Relaxed structures from a DFT study of Se on Pt's site in free-standing monolayer 1T-PtSe2

They can include metastable forms and reference structures, such as a clean host or a free molecule. Learned potentials proposed many of the starting structures, and made any amorphous part.

A slab (Pt24Se51, charge +1, net moment 1 μB), relaxed in rev-vdW-DF2:
75
Lattice="18.5935 0 0 -9.2967 16.1024 0 0 0 19" pbc="T T F"
Se 1.944 1.122 8.1
Se 16.649 1.123 8.101
Se 9.296 13.858 8.1
Se 5.564 1.067 8.172
Se 9.297 1.063 8.175
Se 13.029 1.067 8.172
Se 0 4.298 8.164
Se 3.706 4.286 8.172
Se 7.432 4.29 8.165
Se 11.162 4.291 8.166
Se 14.887 4.286 8.172
Se -1.854 7.517 8.182
Se 1.855 7.517 8.182
Se 5.569 7.52 8.175
Se 9.297 7.521 8.165
Se 13.024 7.52 8.175
Se -3.714 10.738 8.182
Se 0 10.735 8.192
Se 3.714 10.738 8.182
Se 7.438 10.75 8.172
Se 11.155 10.75 8.172
Se -5.575 13.953 8.163
Se -1.86 13.95 8.182
Se 1.86 13.95 8.182
Se 5.574 13.954 8.163
Se 0 0 9.5
Pt 3.708 0 9.5
Pt 7.434 0 9.501
Pt 11.16 0 9.501
Pt 14.886 0 9.5
Pt -1.854 3.211 9.5
Pt 1.854 3.211 9.5
Pt 5.576 3.219 9.495
Pt 9.297 3.219 9.49
Pt 13.017 3.219 9.496
Pt -3.717 6.438 9.501
Pt 0 6.439 9.507
Pt 3.717 6.438 9.501
Pt 7.436 6.441 9.49
Pt 11.157 6.442 9.49
Pt -5.58 9.665 9.501
Pt -1.86 9.661 9.512
Pt 1.86 9.661 9.512
Pt 5.58 9.665 9.501
Pt 9.297 9.664 9.495
Pt -7.443 12.891 9.499
Pt -3.721 12.883 9.506
Pt 0 12.883 9.512
Pt 3.721 12.883 9.506
Pt 7.443 12.892 9.5
Se 3.721 2.148 10.837
Se 14.872 2.148 10.837
Se 7.437 2.152 10.82
Se 11.157 2.152 10.82
Se -1.858 5.352 10.829
Se 1.858 5.351 10.829
Se 5.582 5.364 10.82
Se 9.297 5.368 10.811
Se 13.011 5.365 10.82
Se -3.728 8.583 10.827
Se 0 8.581 10.837
Se 3.728 8.583 10.827
Se 7.442 8.586 10.82
Se 11.151 8.586 10.82
Se -5.591 11.817 10.829
Se -1.865 11.812 10.837
Se 1.865 11.812 10.837
Se 5.591 11.817 10.829
Se 9.297 11.806 10.837
Se -3.733 15.036 10.829
Se 0 15.039 10.827
Se 3.733 15.036 10.829
Se 0 2.246 10.9
Se -7.352 14.98 10.899
Se 7.352 14.98 10.899

A slab (Pt24Se51), relaxed in rev-vdW-DF2:
75
Lattice="18.5935 0 0 -9.2967 16.1024 0 0 0 19" pbc="T T F"
Se 1.959 1.13 8.077
Se 16.634 1.131 8.077
Se 9.297 13.841 8.078
Se 5.568 1.07 8.168
Se 9.297 1.068 8.173
Se 13.026 1.071 8.168
Se 0 4.296 8.174
Se 3.711 4.287 8.168
Se 7.436 4.293 8.165
Se 11.158 4.293 8.165
Se 14.883 4.287 8.167
Se -1.856 7.515 8.182
Se 1.856 7.515 8.182
Se 5.573 7.517 8.173
Se 9.297 7.517 8.166
Se 13.02 7.517 8.173
Se -3.717 10.738 8.181
Se 0 10.735 8.187
Se 3.717 10.738 8.182
Se 7.44 10.745 8.168
Se 11.153 10.745 8.168
Se -5.576 13.954 8.174
Se -1.861 13.952 8.181
Se 1.861 13.952 8.181
Se 5.576 13.955 8.174
Se 0 0 9.499
Pt 3.719 0 9.499
Pt 7.434 0 9.5
Pt 11.16 0 9.5
Pt 14.874 0 9.499
Pt -1.859 3.221 9.499
Pt 1.86 3.221 9.499
Pt 5.576 3.219 9.492
Pt 9.297 3.22 9.492
Pt 13.017 3.219 9.492
Pt -3.717 6.438 9.5
Pt 0 6.439 9.508
Pt 3.717 6.438 9.5
Pt 7.436 6.441 9.492
Pt 11.157 6.442 9.492
Pt -5.58 9.665 9.5
Pt -1.86 9.661 9.509
Pt 1.86 9.661 9.509
Pt 5.58 9.665 9.5
Pt 9.297 9.664 9.492
Pt -7.437 12.882 9.499
Pt -3.72 12.883 9.508
Pt 0 12.883 9.509
Pt 3.721 12.883 9.508
Pt 7.437 12.882 9.499
Se 3.719 2.147 10.825
Se 7.436 2.15 10.819
Se 11.158 2.15 10.819
Se 14.874 2.147 10.825
Se -1.857 5.356 10.831
Se 1.857 5.355 10.831
Se 5.58 5.364 10.819
Se 9.297 5.368 10.814
Se 13.014 5.365 10.819
Se -3.724 8.585 10.827
Se 0 8.585 10.835
Se 3.724 8.585 10.827
Se 7.44 8.588 10.819
Se 11.153 8.588 10.819
Se -5.587 11.816 10.831
Se -1.861 11.81 10.835
Se 1.861 11.81 10.835
Se 5.587 11.817 10.831
Se 9.297 11.808 10.825
Se -3.73 15.033 10.831
Se 0 15.035 10.827
Se 3.73 15.033 10.831
Se 0 2.266 10.923
Se -7.335 14.97 10.922
Se 7.335 14.97 10.923
